Relaxed crystal structures

CdO2 (Pa-3), relaxed in HSEsol:
{"group": "Pa-3", "cell": {"a": 5.256}, "sites": [["Cd", "4a", 0, 0, 0], ["O", "8c", 0.4205, 0.4205, 0.4205]]}
